Relaxed point defects in AgIn2PSe2 (I-4m2)

Each is one defect in a periodic cell, named by the atoms that it adds and removes. Nearby atoms may have rearranged, and its site needn't be the most stable one. Unless it was free, the lattice is the bulk crystal's, which may come from another functional.

One Se vacancy (Ag9In18P9Se17, charge +2), relaxed in r2SCAN+rVV10:
53
Lattice="12.5415 0 0 0 12.5415 0 6.2707 6.2707 9.2278" pbc="T T T"
Ag 4.011 12.549 0.048
Ag 4.045 3.914 0.08
Ag 8.33 3.884 0.076
Ag 8.329 12.564 0.119
Ag 12.456 8.252 0.213
Se 2.008 4.201 1.584
Se 6.243 4.163 1.568
Se 10.465 4.187 1.573
Se 2.207 8.403 1.57
Se 10.263 8.402 1.586
Se 1.992 12.613 1.595
Se 6.212 12.637 1.581
Se 10.49 12.615 1.581
In 10.485 6.276 3.095
In 14.649 6.287 3.107
In 10.496 10.517 3.097
In 14.644 10.515 3.103
In 6.305 14.672 3.235
In 10.507 14.671 3.175
In 14.642 14.678 3.169
In 6.301 5.896 3.427
In 6.294 10.893 3.431
P 4.172 6.319 4.628
P 8.435 6.305 4.629
P 12.566 6.31 4.556
P 4.163 10.492 4.629
P 8.432 10.491 4.616
P 12.57 10.468 4.557
P 4.181 14.676 4.641
P 8.428 14.668 4.642
P 12.577 14.665 4.652
In 12.573 4.235 6.041
In 12.57 8.39 6.003
In 12.566 12.544 6.035
In 4.192 4.212 6.12
In 8.429 4.207 6.125
In 4.251 8.407 6.096
In 8.365 8.402 6.089
In 4.174 12.6 6.127
In 8.424 12.586 6.123
Se 10.499 8.303 7.572
Se 14.656 8.276 7.562
Se 10.524 12.324 7.644
Se 14.615 12.297 7.643
Se 6.302 12.602 7.647
Se 6.31 16.593 7.634
Se 6.313 8.331 7.657
Se 10.527 16.789 7.679
Se 14.636 16.852 7.664
Ag 14.975 14.546 8.701
Ag 10.012 14.517 8.754
Ag 18.723 10.441 9.137
Ag 18.725 18.655 9.131

One Se vacancy (Ag9In18P9Se17, charge -2), relaxed in r2SCAN+rVV10:
53
Lattice="12.5415 0 0 0 12.5415 0 6.2707 6.2707 9.2278" pbc="T T T"
Ag 12.444 8.235 0.156
Ag 4.859 8.207 0.847
Ag 7.596 8.204 0.878
Se 6.245 4.004 1.516
Se 6.222 12.647 1.461
Se 2.055 4.191 1.576
Se 10.417 4.197 1.587
Se 2.264 8.417 1.568
Se 10.259 8.432 1.612
Se 2.05 12.571 1.574
Se 10.373 12.571 1.593
In 6.325 6.389 2.594
In 6.304 10.227 2.637
In 2.172 6.285 3.148
In 10.44 6.29 3.167
In 10.419 10.526 3.246
In 14.714 10.515 3.21
In 6.31 14.555 3.164
In 10.475 14.649 3.172
In 14.684 14.646 3.163
P 4.349 6.287 4.451
P 8.277 6.282 4.492
P 4.344 10.548 4.512
P 12.581 6.312 4.582
P 8.258 10.544 4.557
P 4.221 14.62 4.631
P 8.394 14.632 4.643
P 12.581 14.642 4.624
P 12.577 10.536 4.65
In 4.264 8.407 5.891
In 8.355 8.406 5.922
In 4.236 4.235 6.002
In 8.39 4.23 6.042
In 12.59 4.217 6.078
In 12.58 8.404 6.056
In 8.433 12.542 6.149
In 16.661 12.518 6.147
In 12.577 12.602 6.225
Se 10.429 8.355 7.544
Se 14.742 8.361 7.532
Se 6.302 8.278 7.561
Se 6.306 16.637 7.627
Se 10.501 16.562 7.647
Se 14.694 16.573 7.618
Se 6.29 12.536 7.673
Se 10.499 12.745 7.818
Se 14.622 12.783 7.862
Ag 10.372 10.438 9.138
Ag 14.527 10.446 9.102
Ag 10.328 18.7 9.104
Ag 14.508 18.698 9.07
Ag 18.709 10.312 9.165
Ag 18.678 18.686 9.217

One Se vacancy (Ag9In18P9Se17, charge +1, atomic moments summing to 0.5 μB), loosely relaxed in r2SCAN+rVV10:
53
Lattice="12.5415 0 0 0 12.5415 0 6.2707 6.2707 9.2278" pbc="T T T"
Ag 8.267 3.93 0.117
Ag 4.079 3.963 0.112
Ag 4.047 12.529 0.083
Ag 12.456 8.259 0.216
Ag 8.267 12.543 0.15
Se 2.002 4.208 1.599
Se 10.458 4.198 1.585
Se 6.228 4.257 1.642
Se 2.194 8.405 1.584
Se 10.271 8.405 1.599
Se 6.195 12.545 1.65
Se 1.988 12.594 1.61
Se 10.473 12.597 1.594
In 10.48 6.283 3.128
In 14.661 6.293 3.138
In 6.298 10.374 3.145
In 10.475 10.508 3.147
In 14.666 10.505 3.153
In 6.308 14.656 3.202
In 10.503 14.666 3.173
In 14.647 14.67 3.171
In 6.309 6.283 3.264
P 4.19 6.345 4.626
P 8.425 6.334 4.633
P 12.569 6.316 4.583
P 4.212 10.476 4.608
P 8.391 10.479 4.605
P 12.57 10.458 4.581
P 4.196 14.677 4.625
P 8.417 14.672 4.629
P 12.576 14.664 4.655
In 4.229 4.226 6.073
In 8.39 4.223 6.082
In 12.574 4.232 6.058
In 4.212 8.425 6.1
In 8.414 8.424 6.095
In 12.576 8.39 6.054
In 12.572 12.542 6.05
In 4.23 12.576 6.07
In 8.377 12.568 6.072
Se 6.317 8.322 7.633
Se 10.51 8.316 7.631
Se 14.655 8.294 7.625
Se 10.494 12.345 7.619
Se 14.658 12.303 7.61
Se 6.307 16.604 7.636
Se 14.669 16.859 7.642
Se 6.305 12.598 7.657
Se 10.495 16.794 7.656
Ag 14.982 14.55 8.706
Ag 10.043 14.528 8.793
Ag 18.714 10.408 9.137
Ag 18.715 18.676 9.139

One Se vacancy (Ag9In18P9Se17, charge -1, atomic moments summing to 0.6 μB), loosely relaxed in r2SCAN+rVV10:
53
Lattice="12.5415 0 0 0 12.5415 0 6.2707 6.2707 9.2278" pbc="T T T"
Ag 12.445 8.267 0.147
Ag 4.867 8.223 0.837
Ag 7.608 8.198 0.899
Se 6.239 4.066 1.513
Se 2.271 8.418 1.548
Se 6.228 12.578 1.462
Se 2.057 4.195 1.566
Se 10.404 4.196 1.578
Se 10.262 8.42 1.597
Se 2.057 12.574 1.564
Se 10.37 12.571 1.578
In 6.317 6.401 2.732
In 6.303 10.252 2.765
In 2.155 6.29 3.131
In 6.31 14.56 3.14
In 14.666 14.649 3.149
In 10.456 6.282 3.154
In 10.443 10.522 3.21
In 14.693 10.513 3.184
In 10.484 14.647 3.156
P 4.315 6.295 4.473
P 8.305 6.281 4.507
P 4.302 10.525 4.533
P 12.582 6.31 4.58
P 8.299 10.513 4.562
P 12.575 10.532 4.641
P 4.219 14.633 4.605
P 8.395 14.634 4.618
P 12.576 14.652 4.617
In 4.253 8.397 5.932
In 4.234 4.227 6.013
In 8.39 4.212 6.048
In 8.363 8.387 5.958
In 12.577 8.403 6.047
In 12.588 4.219 6.078
In 4.17 12.555 6.128
In 8.4 12.561 6.131
In 12.573 12.608 6.195
Se 14.723 8.359 7.545
Se 6.303 8.282 7.571
Se 10.444 8.352 7.56
Se 6.305 16.648 7.622
Se 14.691 16.558 7.617
Se 6.294 12.54 7.688
Se 10.502 16.549 7.65
Se 10.49 12.744 7.793
Se 14.644 12.763 7.806
Ag 10.356 10.446 9.124
Ag 14.527 10.452 9.098
Ag 10.32 18.692 9.092
Ag 14.517 18.692 9.058
Ag 18.705 10.308 9.181
Ag 18.686 18.688 9.222

One P vacancy (Ag9In18P8Se18, charge -3), relaxed in r2SCAN+rVV10:
53
Lattice="12.5415 0 0 0 12.5415 0 6.2707 6.2707 9.2278" pbc="T T T"
Ag 4.18 3.947 0.02
Ag 12.484 8.298 -0.001
Ag 12.372 4.145 0.078
Ag 12.546 12.407 0.107
Se 2.1 4.396 1.49
Se 10.338 12.422 1.491
Se 6.312 4.209 1.607
Se 10.435 8.273 1.632
Se 6.257 8.389 1.559
Se 2.08 8.526 1.634
Se 6.16 12.592 1.617
Se 2.086 12.762 1.714
Se 10.42 4.025 1.77
In 10.496 10.417 3.144
In 6.268 10.474 3.148
In 10.585 6.188 3.216
In 6.324 6.31 3.162
In 14.629 6.384 3.153
In 14.536 10.628 3.203
In 6.321 14.664 3.244
In 14.103 2.457 3.306
In 11.065 14.268 3.288
P 8.567 14.574 4.499
P 4.088 14.725 4.505
P 4.228 6.318 4.615
P 8.426 6.258 4.617
P 4.167 10.512 4.602
P 8.365 10.455 4.607
P 12.636 6.174 4.719
P 12.481 10.654 4.722
In 12.177 13.156 5.923
In 12.907 16.192 5.917
In 12.576 8.409 5.977
In 4.099 12.671 6.001
In 8.541 16.629 6.021
In 4.299 4.175 6.074
In 4.227 8.415 6.064
In 8.383 8.36 6.068
In 8.326 12.585 6.072
Se 14.474 12.505 7.44
Se 10.672 16.715 7.513
Se 10.501 8.244 7.599
Se 14.663 8.408 7.614
Se 6.183 12.524 7.588
Se 6.44 16.706 7.594
Se 6.304 8.341 7.666
Se 10.333 12.434 7.724
Se 14.85 16.718 7.734
Ag 14.598 14.443 9.145
Ag 10.327 14.63 9.124
Ag 14.397 6.265 9.18
Ag 14.66 10.489 9.225
Ag 10.229 18.593 9.226

One P vacancy (Ag9In18P8Se18, charge +1), loosely relaxed in r2SCAN+rVV10:
53
Lattice="12.5415 0 0 0 12.5415 0 6.2707 6.2707 9.2278" pbc="T T T"
Ag 8.474 4.301 0.013
Ag 12.194 12.41 0.046
Ag 4.033 7.898 0.089
Ag 8.25 7.866 0.086
Ag 4.023 4.026 0.221
Se 2.006 12.579 1.445
Se 6.337 4.241 1.562
Se 1.834 4.276 1.598
Se 10.39 8.285 1.607
Se 1.99 8.378 1.588
Se 6.21 8.357 1.594
Se 6.246 12.585 1.555
Se 10.228 12.625 1.654
Se 10.464 4.052 1.87
In 2.757 2.15 2.654
In 6.541 2.129 3.113
In 10.441 10.446 3.08
In 2.113 10.509 3.098
In 6.326 10.471 3.123
In 6.357 6.299 3.192
In 10.505 6.259 3.249
In 14.689 6.333 3.209
In 10.823 14.452 3.505
P 4.207 10.498 4.537
P 12.543 10.651 4.506
P 4.374 14.706 4.55
P 4.236 6.332 4.624
P 8.383 10.473 4.606
P 8.42 6.293 4.696
P 12.606 6.486 4.712
P 8.509 14.633 4.682
In 12.351 12.969 5.681
In 4.164 12.585 5.984
In 8.405 4.186 6.115
In 4.236 4.253 6.057
In 4.213 8.449 6.059
In 8.391 8.422 6.097
In 12.587 8.69 6.082
In 8.34 12.539 6.121
In 12.6 4.927 6.661
Se 14.481 12.533 7.332
Se 10.53 12.351 7.535
Se 6.286 8.269 7.632
Se 6.197 12.461 7.616
Se 14.72 16.434 7.643
Se 10.513 8.375 7.666
Se 14.676 8.445 7.667
Se 10.512 16.438 7.688
Se 6.296 16.677 7.658
Ag 14.396 6.11 8.953
Ag 18.395 10.301 9.149
Ag 10.41 18.645 9.079
Ag 18.658 14.504 9.191

One P vacancy (Ag9In18P8Se18, charge -1), relaxed in r2SCAN+rVV10:
53
Lattice="12.5415 0 0 0 12.5415 0 6.2707 6.2707 9.2278" pbc="T T T"
Ag 8.383 8.278 0.047
Ag 12.481 8.299 0
Ag 12.432 12.366 0.043
Ag 4.152 4.031 0.065
Se 2.127 12.485 1.48
Se 2.061 4.234 1.557
Se 6.298 4.206 1.618
Se 10.456 4.229 1.596
Se 6.237 8.38 1.555
Se 10.357 12.542 1.573
Se 6.288 12.587 1.644
Se 2.033 8.362 1.683
Se 10.498 8.385 1.693
In 14.128 14.582 3.007
In 11.016 14.617 3.069
In 14.582 6.243 3.219
In 6.288 6.314 3.163
In 10.525 6.268 3.232
In 6.294 10.446 3.151
In 10.531 10.515 3.212
In 14.591 10.504 3.186
In 6.31 14.67 3.227
P 3.993 14.642 4.456
P 8.635 14.658 4.482
P 4.193 6.282 4.613
P 8.381 6.28 4.623
P 4.198 10.469 4.598
P 8.386 10.473 4.61
P 12.57 10.723 4.739
P 12.554 6.08 4.766
In 4.154 4.128 6.005
In 8.414 4.134 6.04
In 12.585 8.399 5.996
In 4.187 12.613 5.988
In 8.43 12.618 6.008
In 4.227 8.377 6.062
In 8.354 8.38 6.065
In 12.532 13.114 6.139
In 12.496 16.22 6.218
Se 6.302 12.59 7.529
Se 6.272 16.66 7.542
Se 10.497 8.381 7.572
Se 14.661 8.394 7.606
Se 10.462 12.448 7.641
Se 14.683 12.545 7.614
Se 6.294 8.322 7.667
Se 14.689 16.692 7.668
Se 10.395 16.751 7.743
Ag 14.478 6.247 9.149
Ag 10.511 6.335 9.218
Ag 14.605 10.436 9.226
Ag 18.741 10.472 9.17
Ag 10.279 14.512 9.186

One P vacancy (Ag9In18P8Se18, charge -2, atomic moments summing to 0.6 μB), relaxed in r2SCAN+rVV10:
53
Lattice="12.5415 0 0 0 12.5415 0 6.2707 6.2707 9.2278" pbc="T T T"
Ag 8.176 12.498 0.013
Ag 12.396 4.111 0.082
Ag 12.613 12.434 0.147
Se 2.101 4.375 1.528
Se 10.389 12.445 1.533
Se 6.303 4.215 1.567
Se 10.416 8.26 1.585
Se 6.241 8.39 1.556
Se 2.111 8.556 1.587
Se 6.132 12.555 1.582
Se 10.45 3.979 1.799
Se 2.092 12.828 1.818
In 6.315 6.305 3.144
In 2.12 6.429 3.12
In 10.466 10.377 3.127
In 10.565 6.192 3.194
In 6.258 10.462 3.154
In 14.565 10.617 3.208
In 6.285 14.653 3.164
In 14.263 2.503 3.424
In 10.852 14.274 3.413
P 8.451 14.571 4.539
P 4.232 6.322 4.612
P 8.417 6.258 4.597
P 8.358 10.45 4.609
P 4.171 10.505 4.624
P 4.159 14.732 4.57
P 12.645 6.245 4.653
P 12.48 10.539 4.68
In 12.187 12.94 5.806
In 12.954 16.351 5.8
In 8.528 4.113 6.016
In 4.107 12.651 6.027
In 4.339 4.208 6.103
In 8.372 8.349 6.062
In 4.218 8.404 6.079
In 12.567 8.374 6.055
In 8.29 12.558 6.093
Se 14.433 12.537 7.417
Se 10.738 16.719 7.407
Se 10.467 8.223 7.633
Se 6.174 12.507 7.636
Se 6.467 16.739 7.635
Se 6.305 8.327 7.666
Se 14.668 8.394 7.653
Se 10.359 12.479 7.686
Se 14.828 16.727 7.694
Ag 14.564 14.476 9.138
Ag 10.351 14.694 9.08
Ag 10.409 10.266 9.202
Ag 14.683 10.506 9.224
Ag 18.764 14.583 9.227
Ag 10.156 18.524 9.219

One P vacancy (Ag9In18P8Se18, charge -4, atomic moments summing to 0.6 μB), relaxed in r2SCAN+rVV10:
53
Lattice="12.5415 0 0 0 12.5415 0 6.2707 6.2707 9.2278" pbc="T T T"
Ag 4.121 3.92 0.027
Ag 12.515 8.33 0
Ag 12.396 4.146 0.085
Ag 12.476 12.413 0.156
Se 10.287 12.518 1.542
Se 6.271 4.187 1.62
Se 2.084 4.322 1.554
Se 6.257 8.381 1.558
Se 10.443 8.358 1.608
Se 2.122 8.51 1.628
Se 6.126 12.586 1.622
Se 10.38 4.133 1.705
Se 2.065 12.738 1.705
In 14.607 6.364 3.147
In 6.28 10.47 3.147
In 10.514 10.486 3.142
In 6.309 6.298 3.158
In 10.571 6.254 3.175
In 14.562 10.615 3.202
In 11.077 14.436 3.333
In 6.338 14.647 3.274
In 14.107 2.351 3.418
P 8.575 14.595 4.511
P 4.125 14.689 4.53
P 4.211 6.304 4.612
P 8.418 6.275 4.602
P 4.19 10.507 4.618
P 8.38 10.467 4.608
P 12.6 6.213 4.694
P 12.509 10.665 4.709
In 12.798 16.197 5.81
In 12.557 8.429 5.944
In 12.35 13.167 5.884
In 8.52 4.104 6.021
In 4.171 12.658 6.045
In 4.278 4.156 6.075
In 4.214 8.4 6.066
In 8.381 8.367 6.068
In 8.4 12.598 6.077
Se 14.587 12.468 7.51
Se 10.641 16.693 7.519
Se 10.495 8.216 7.595
Se 14.639 8.363 7.597
Se 6.273 12.532 7.613
Se 6.419 16.75 7.599
Se 6.298 8.343 7.665
Se 10.434 12.377 7.676
Se 14.777 16.712 7.668
Ag 14.601 14.477 9.136
Ag 10.326 14.557 9.072
Ag 14.602 10.425 9.223
Ag 10.17 18.537 9.221
Ag 14.371 18.754 9.187

One In vacancy (Ag9In17P9Se18, charge -3), loosely relaxed in r2SCAN+rVV10:
53
Lattice="12.5415 0 0 0 12.5415 0 6.2707 6.2707 9.2278" pbc="T T T"
Ag 12.492 4.102 0.046
Ag 12.472 8.286 0.093
Ag 12.44 12.44 0.098
Se 6.226 8.376 1.545
Se 2.137 4.216 1.607
Se 6.23 4.198 1.554
Se 10.405 4.228 1.609
Se 2.142 8.452 1.619
Se 10.384 8.457 1.636
Se 2.083 12.585 1.637
Se 6.217 12.56 1.59
Se 10.351 12.583 1.635
In 6.3 6.289 3.12
In 14.636 6.328 3.146
In 10.511 6.331 3.153
In 6.281 10.447 3.155
In 6.282 14.662 3.16
In 10.578 14.682 3.224
In 10.605 10.522 3.287
In 14.507 10.516 3.303
In 14.533 14.677 3.253
P 4.213 6.303 4.609
P 8.391 6.302 4.607
P 4.205 10.501 4.622
P 8.379 10.497 4.602
P 4.201 14.626 4.617
P 8.385 14.643 4.594
P 12.574 6.344 4.652
P 12.54 14.436 4.758
P 12.545 10.826 4.885
In 12.558 4.101 5.958
In 12.565 8.562 6.004
In 4.197 4.182 6.051
In 8.391 4.182 6.053
In 4.203 8.41 6.066
In 8.397 8.415 6.062
In 8.494 12.567 6.139
In 16.725 12.557 6.186
Se 10.76 12.475 7.281
Se 14.535 12.464 7.422
Se 6.305 8.318 7.643
Se 10.483 8.333 7.636
Se 14.656 8.32 7.627
Se 10.481 16.619 7.612
Se 14.647 16.629 7.604
Se 6.296 16.71 7.633
Se 6.36 12.54 7.663
Ag 10.309 10.597 9.033
Ag 14.566 10.513 9.129
Ag 10.307 14.232 9.081
Ag 14.559 14.318 9.157
Ag 10.326 18.672 9.182
Ag 14.514 18.672 9.18

One In vacancy (Ag9In17P9Se18, charge -2, atomic moments summing to 0.7 μB), loosely relaxed in r2SCAN+rVV10:
53
Lattice="12.5415 0 0 0 12.5415 0 6.2707 6.2707 9.2278" pbc="T T T"
Ag 12.503 4.109 0.028
Ag 12.483 8.295 0.099
Ag 12.432 12.448 0.1
Se 6.236 8.366 1.528
Se 2.118 4.191 1.62
Se 6.229 4.209 1.55
Se 10.44 4.223 1.625
Se 2.146 8.424 1.62
Se 10.392 8.444 1.637
Se 2.085 12.573 1.615
Se 6.21 12.563 1.57
Se 10.342 12.58 1.623
In 6.302 6.299 3.13
In 6.279 10.441 3.132
In 6.277 14.652 3.147
In 10.499 6.332 3.17
In 14.636 6.308 3.159
In 10.549 14.651 3.227
In 10.587 10.515 3.268
In 14.518 10.505 3.278
In 14.549 14.634 3.252
P 4.211 6.299 4.616
P 8.387 6.298 4.622
P 4.209 10.495 4.606
P 8.37 10.49 4.589
P 4.203 14.63 4.62
P 8.372 14.646 4.598
P 12.567 6.321 4.667
P 12.543 10.799 4.846
P 12.534 14.428 4.762
In 12.548 4.088 5.996
In 12.546 8.547 6.003
In 4.204 4.184 6.062
In 8.369 4.179 6.064
In 4.212 8.415 6.062
In 8.379 8.419 6.062
In 8.476 12.555 6.12
In 4.22 12.551 6.155
Se 10.776 12.49 7.246
Se 14.593 12.452 7.467
Se 6.299 8.318 7.647
Se 14.651 8.363 7.627
Se 10.461 16.615 7.638
Se 14.649 16.644 7.626
Se 10.466 8.398 7.655
Se 6.367 12.547 7.667
Se 6.287 16.71 7.65
Ag 10.301 10.662 9.062
Ag 10.304 14.221 9.068
Ag 14.587 14.349 9.142
Ag 10.328 18.712 9.149
Ag 14.596 10.496 9.186
Ag 14.508 18.717 9.163

One interstitial Se atom (Ag9In18P9Se19, charge -2), loosely relaxed in r2SCAN+rVV10:
55
Lattice="12.5415 0 0 0 12.5415 0 6.2707 6.2707 9.2278" pbc="T T T"
Ag 3.881 8.237 -0.001
Ag 8.276 12.338 0.042
Ag 8.263 3.913 0.084
Ag 3.956 4.056 0.107
Ag 12.424 12.586 0.096
Ag 12.109 4.198 0.338
Ag 8.304 7.991 0.298
Se 10.663 9.198 0.705
Se 6.146 4.24 1.644
Se 6.067 8.401 1.601
Se 6.205 12.581 1.634
Se 1.952 4.185 1.73
Se 2.09 12.576 1.659
Se 10.391 12.595 1.664
In 11.749 6.696 1.79
Se 2.045 8.365 1.803
Se 10.067 4.215 1.949
Se 9.367 7.492 2.973
In 10.442 10.299 3.044
In 6.149 6.323 3.227
In 6.273 10.469 3.193
In 14.632 10.509 3.248
In 10.545 14.62 3.18
In 6.324 14.68 3.196
In 14.665 14.631 3.273
In 14.585 6.22 3.418
P 12.348 6.184 4.553
P 12.491 10.396 4.619
P 8.389 10.522 4.606
P 8.425 14.639 4.629
P 8.247 6.465 4.652
P 4.19 10.496 4.688
P 12.581 14.61 4.719
P 4.251 14.691 4.697
P 4.155 6.309 4.783
In 8.639 4.269 5.887
In 12.482 8.232 6.008
In 12.682 4.249 6.122
In 12.536 12.481 6.099
In 4.186 12.597 6.129
In 8.375 12.579 6.074
In 16.687 8.434 6.195
In 8.251 8.502 6.179
In 4.272 16.751 6.229
Se 6.559 17.01 7.484
Se 14.547 8.226 7.653
Se 10.408 8.352 7.651
Se 10.445 12.45 7.674
Se 14.634 12.402 7.688
Se 6.304 12.465 7.651
Se 14.698 16.527 7.731
Se 10.53 16.627 7.655
Se 6.203 8.531 7.808
Ag 6.73 14.755 8.802
Ag 10.342 18.712 9.184

One interstitial Se atom (Ag9In18P9Se19, charge -1, atomic moments summing to 0.7 μB), loosely relaxed in r2SCAN+rVV10:
55
Lattice="12.5415 0 0 0 12.5415 0 6.2707 6.2707 9.2278" pbc="T T T"
Ag 12.394 0.104 0.097
Ag 4.057 4.064 0.06
Ag 3.709 8.248 0.09
Ag 12.252 4.373 0.335
Ag 8.335 8.183 0.402
Se 10.846 9.013 0.801
Se 6.218 4.24 1.624
Se 6.009 8.391 1.592
Se 2.069 12.538 1.639
Se 6.184 12.556 1.625
Se 10.327 12.562 1.606
Se 2.052 4.204 1.713
Se 10.106 4.182 1.78
Se 1.865 8.287 1.88
In 11.574 6.586 2.058
In 10.459 10.323 3.036
Se 9.279 7.468 3.057
In 10.539 14.608 3.12
In 6.148 6.308 3.213
In 6.251 10.455 3.194
In 14.694 14.614 3.226
In 6.334 14.666 3.16
In 14.606 10.492 3.264
In 14.685 6.171 3.466
P 12.438 6.193 4.586
P 8.385 10.489 4.591
P 8.437 14.634 4.59
P 12.582 14.592 4.639
P 8.183 6.434 4.734
P 12.474 10.434 4.651
P 4.17 10.486 4.695
P 4.268 14.675 4.664
P 4.21 6.312 4.829
In 8.627 4.223 5.916
In 12.471 8.279 6.018
In 8.397 12.559 6.036
In 12.644 4.166 6.082
In 12.523 12.521 6.124
In 4.169 12.596 6.128
In 16.69 8.446 6.232
In 8.233 8.505 6.219
In 4.297 16.716 6.21
Se 6.554 17.054 7.501
Se 6.321 12.518 7.628
Se 14.532 8.219 7.662
Se 10.409 8.316 7.66
Se 10.427 12.505 7.686
Se 14.623 12.571 7.706
Se 14.691 16.496 7.674
Se 10.541 16.577 7.656
Se 6.198 8.6 7.854
Ag 6.928 14.789 8.681
Ag 14.494 10.331 9.122
Ag 14.466 18.549 9.208
Ag 10.325 18.66 9.18

One interstitial P atom (Ag9In18P10Se18, charge +1), loosely relaxed in r2SCAN+rVV10:
55
Lattice="12.5415 0 0 0 12.5415 0 6.2707 6.2707 9.2278" pbc="T T T"
Ag 4.023 4.049 0.073
Ag 12.395 11.987 0.234
Ag 4.108 11.958 0.252
Se 10.476 4.279 1.434
Se 6.142 8.402 1.387
Se 10.505 8.434 1.387
Se 10.262 12.742 1.433
Se 6.269 4.335 1.586
Se 2.047 8.4 1.556
Se 2.03 12.538 1.635
Se 6.317 12.595 1.587
Se 2.023 4.255 1.691
In 10.584 10.605 2.84
In 10.504 2.221 3.047
In 10.538 6.359 2.981
In 6.225 10.432 2.995
In 6.306 2.195 3.093
In 6.269 6.459 3.104
In 14.653 6.401 3.208
In 14.677 10.428 3.194
In 14.666 14.639 3.189
P 8.448 10.436 4.224
P 8.458 6.638 4.498
P 12.512 10.51 4.514
P 8.415 14.824 4.526
P 4.23 6.347 4.61
P 12.519 6.338 4.591
P 4.258 10.457 4.588
P 4.244 14.67 4.58
P 12.544 14.689 4.574
P 9.211 8.606 5.218
In 8.405 12.571 5.799
In 4.207 4.229 6.019
In 12.588 4.241 6.029
In 8.425 4.43 6.016
In 12.26 8.454 5.998
In 4.226 12.566 6.011
In 12.585 12.575 5.989
In 4.209 8.414 6.092
Se 14.556 8.427 7.439
Se 6.401 12.349 7.472
Se 10.422 12.312 7.461
Se 6.341 16.603 7.53
In 8.498 8.842 7.617
Se 14.671 12.495 7.553
Se 10.479 16.562 7.556
Se 14.675 16.679 7.585
Se 6.088 7.95 7.881
Se 10.945 8.041 8.246
Ag 14.402 6.302 8.95
Ag 6.273 14.384 9.044
Ag 6.339 10.202 9.113
Ag 10.229 14.317 9.064
Ag 14.527 10.314 9.179
Ag 14.551 14.507 9.182

One interstitial P atom (Ag9In18P10Se18, charge +3), loosely relaxed in r2SCAN+rVV10:
55
Lattice="12.5415 0 0 0 12.5415 0 6.2707 6.2707 9.2278" pbc="T T T"
Ag 8.225 3.753 0.038
Ag 12.405 4.122 0.044
Ag 4.042 4.087 0.097
Ag 8.325 12.106 0.637
Se 1.997 4.207 1.615
Se 10.371 4.215 1.576
Se 6.22 4.262 1.567
Se 2.04 8.387 1.592
Se 6.385 8.491 1.616
Se 2.065 12.591 1.62
Se 10.694 12.622 1.587
Se 6.015 12.666 1.568
Se 10.433 8.468 1.724
P 8.426 9.71 1.778
In 2.125 10.497 3.128
In 6.266 2.196 3.161
In 10.546 2.165 3.173
In 6.329 6.242 3.214
In 14.673 6.275 3.16
In 14.663 14.676 3.177
In 10.477 6.168 3.252
In 5.95 10.714 3.253
In 10.834 10.712 3.323
P 8.396 10.38 4.254
P 8.403 14.655 4.531
P 4.22 6.345 4.602
P 12.591 6.311 4.615
P 4.195 14.685 4.644
P 8.394 6.232 4.65
P 12.607 14.658 4.668
P 12.759 10.441 4.808
P 4.051 10.464 4.786
In 8.377 12.558 5.929
In 4.247 4.243 6.048
In 8.398 8.389 5.957
In 12.56 4.224 6.061
In 4.171 12.637 6.129
In 8.414 16.66 6.103
In 12.623 8.293 6.205
In 16.724 8.329 6.193
In 12.619 12.605 6.154
Se 10.43 12.369 7.538
Se 6.374 8.45 7.583
Se 10.431 8.45 7.583
Se 6.333 12.435 7.556
Se 6.311 16.681 7.632
Se 14.679 16.915 7.633
Se 10.505 16.682 7.665
Se 14.683 7.993 7.773
Se 14.681 12.296 7.755
Ag 14.486 14.618 8.617
Ag 6.368 6.278 9.044
Ag 10.158 6.298 9.03
Ag 10.095 14.454 8.99
Ag 6.238 14.503 9.141

One interstitial P atom (Ag9In18P10Se18, charge -1), loosely relaxed in r2SCAN+rVV10:
55
Lattice="12.5415 0 0 0 12.5415 0 6.2707 6.2707 9.2278" pbc="T T T"
Ag 0.566 8.281 0.011
Ag 12.384 4.035 0.078
Se 5.542 9.386 0.082
Ag 8.339 12.43 0.123
Ag 3.975 12.424 0.183
Ag 4.022 3.845 0.28
Ag 8.882 8.277 0.268
Se 6.29 4.175 1.593
P 6.901 8.453 1.623
Se 6.235 12.509 1.613
Se 10.393 4.223 1.715
Se 10.504 12.578 1.709
Se 1.955 4.15 1.757
Se 2.517 8.275 1.77
Se 11.035 8.385 1.752
Se 1.942 12.544 1.753
In 6.126 6.447 2.903
In 6.297 14.59 3.111
In 2.218 10.417 3.243
In 6.466 10.381 3.18
In 10.575 6.296 3.316
In 10.613 10.478 3.281
In 14.604 14.619 3.345
In 10.516 14.673 3.28
In 14.575 6.234 3.355
P 8.272 6.506 4.406
P 4.251 6.267 4.624
P 4.352 10.455 4.643
P 4.249 14.618 4.637
P 8.348 14.662 4.602
P 8.505 10.568 4.703
P 12.705 10.409 4.753
P 12.576 6.096 4.901
P 12.539 14.627 4.854
In 8.131 4.385 5.715
In 4.263 4.179 6.061
In 4.289 8.353 6.088
In 8.451 8.427 6.09
In 4.273 12.536 6.112
In 12.627 8.289 6.17
In 12.626 12.49 6.223
In 8.442 12.644 6.174
In 12.548 16.505 6.62
Se 10.072 17.073 7.344
Se 6.347 16.641 7.598
Se 6.371 8.314 7.673
Se 10.502 8.282 7.703
Se 14.767 8.282 7.695
Se 10.51 12.245 7.74
Se 6.343 12.482 7.724
Se 14.779 12.605 7.739
Se 14.905 16.655 7.776
Ag 9.6 14.581 8.287
Ag 14.582 10.389 9.179
Ag 18.689 18.663 9.184
